Relaxed structures: Fm-3m Mg2Ge(110) on P-4m2 CdZnTe2(100) [zincblende (110)]

1 cell of Mg2Ge(110) on 1 of CdZnTe2(100), with [1-10] along [010]; the film is strained by +0.6% and −1.2% in the plane and +0.3% along its normal. The learned potential PET-MAD placed the film on the substrate, for up to three pairs of terminations. DFT then relaxed up to 6 Å on each side of the interface, with the rest of the substrate held and the rest of the film rigid, and the same atoms of each slab alone.

The interface (5 Cd, 10 Ge, 20 Mg, 10 Te and 5 Zn atoms), relaxed in r2SCAN+rVV10:
50
Lattice="4.4305 0 0 0 6.3806 0 0 0 56" pbc="T T F"
Te 2.211 4.465 6.738
Cd 4.427 5.92 7.457
Zn 2.213 3.23 9.044
Te 4.428 1.747 9.103
Cd 0 0 11.307
Te 2.215 4.653 11.307
Te 0 1.727 13.522
Zn 2.215 3.19 13.522
Cd 0 0 15.737
Te 2.215 4.653 15.737
Te 0 1.727 17.953
Zn 2.215 3.19 17.953
Cd 0 0 20.168
Te 2.215 4.653 20.168
Te 0.002 1.735 22.369
Zn 2.217 3.194 22.385
Cd 0.006 6.323 24.511
Te 2.221 4.636 24.597
Te 0.005 1.711 26.747
Zn 2.22 3.352 26.959
Mg 0.006 6.257 28.925
Ge 2.221 4.67 29.043
Mg 0.006 3.171 29.203
Ge 0.005 1.405 31.265
Mg 2.221 3.012 31.298
Mg 2.221 6.21 31.268
Mg 0.005 3.012 33.527
Ge 2.22 4.616 33.527
Mg 0.005 6.21 33.525
Ge 0.005 1.423 35.777
Mg 2.219 3.022 35.777
Mg 2.221 6.205 35.777
Mg 0.006 3.014 38.026
Ge 2.221 4.613 38.026
Mg 0.004 6.212 38.026
Ge 0.005 1.423 40.275
Mg 2.219 3.022 40.275
Mg 2.221 6.205 40.276
Mg 0.006 3.014 42.525
Ge 2.221 4.613 42.525
Mg 0.004 6.212 42.524
Ge 0.005 1.423 44.774
Mg 2.219 3.022 44.774
Mg 2.221 6.205 44.774
Mg 0.006 2.989 47.043
Mg 0.006 6.238 47.043
Ge 2.221 4.613 47.078
Mg 2.221 2.889 49.202
Mg 2.221 6.336 49.205
Ge 0.006 1.423 49.29

The strained slab of Fm-3m Mg2Ge(110) alone (10 Ge and 20 Mg atoms), relaxed in r2SCAN+rVV10:
30
Lattice="4.4305 0 0 0 6.3806 0 0 0 33.6" pbc="T T F"
Ge 2.221 4.614 6.631
Mg 0.005 3.145 6.749
Mg 0.006 6.082 6.749
Ge 0.005 1.423 8.87
Mg 2.221 3.051 8.909
Mg 2.221 6.177 8.909
Mg 0.004 3.025 11.165
Ge 2.22 4.614 11.195
Mg 0.005 6.203 11.166
Ge 0.004 1.424 13.417
Mg 2.218 3.023 13.417
Mg 2.22 6.205 13.417
Mg 0.005 3.015 15.666
Ge 2.219 4.614 15.666
Mg 0.002 6.213 15.666
Ge 0.004 1.424 17.916
Mg 2.218 3.023 17.915
Mg 2.22 6.205 17.916
Mg 0.005 3.015 20.165
Ge 2.219 4.614 20.165
Mg 0.002 6.213 20.165
Ge 0.004 1.424 22.414
Mg 2.218 3.023 22.414
Mg 2.22 6.205 22.414
Mg 0.005 2.99 24.684
Ge 2.219 4.614 24.719
Mg 0.004 6.239 24.683
Mg 2.219 2.89 26.843
Mg 2.22 6.337 26.846
Ge 0.005 1.424 26.931

The interface (5 Cd, 10 Ge, 20 Mg, 10 Te and 5 Zn atoms), relaxed in r2SCAN+rVV10:
50
Lattice="4.4305 0 0 0 6.3806 0 0 0 56" pbc="T T F"
Te 4.429 1.645 6.619
Zn 2.212 2.778 7.408
Cd 0.002 0.088 8.963
Te 2.215 4.718 9.133
Te 0 1.727 11.288
Zn 2.215 3.19 11.288
Cd 0 0 13.503
Te 2.215 4.653 13.503
Te 0 1.727 15.718
Zn 2.215 3.19 15.718
Cd 0 0 17.934
Te 2.215 4.653 17.934
Te 0 1.727 20.149
Zn 2.215 3.19 20.149
Te 2.216 4.673 22.336
Cd 0.001 0.011 22.376
Zn 2.216 3.172 24.505
Te 0.001 1.728 24.587
Te 2.218 4.664 26.73
Cd 0.003 0.138 26.918
Mg 2.217 2.947 29.037
Ge 0.002 1.384 29.231
Mg 2.217 6.237 29.282
Mg 0.002 2.942 31.406
Ge 2.217 4.508 31.369
Mg 0.001 6.115 31.423
Mg 2.216 2.928 33.644
Mg 2.216 6.118 33.644
Ge 0.001 1.338 33.654
Mg 0.002 2.926 35.896
Ge 2.216 4.525 35.896
Mg 0 6.124 35.895
Ge 0.001 1.335 38.145
Mg 2.215 2.934 38.145
Mg 2.217 6.116 38.145
Mg 0.002 2.926 40.394
Ge 2.216 4.525 40.394
Mg 0 6.124 40.394
Ge 0.001 1.335 42.644
Mg 2.215 2.934 42.643
Mg 2.217 6.116 42.644
Mg 0.002 2.926 44.893
Ge 2.216 4.525 44.893
Mg 0 6.124 44.892
Ge 0.001 1.335 47.197
Mg 2.217 2.96 47.161
Mg 2.217 6.091 47.162
Mg 0.002 3.058 49.324
Mg 0.002 5.991 49.321
Ge 2.217 4.526 49.409
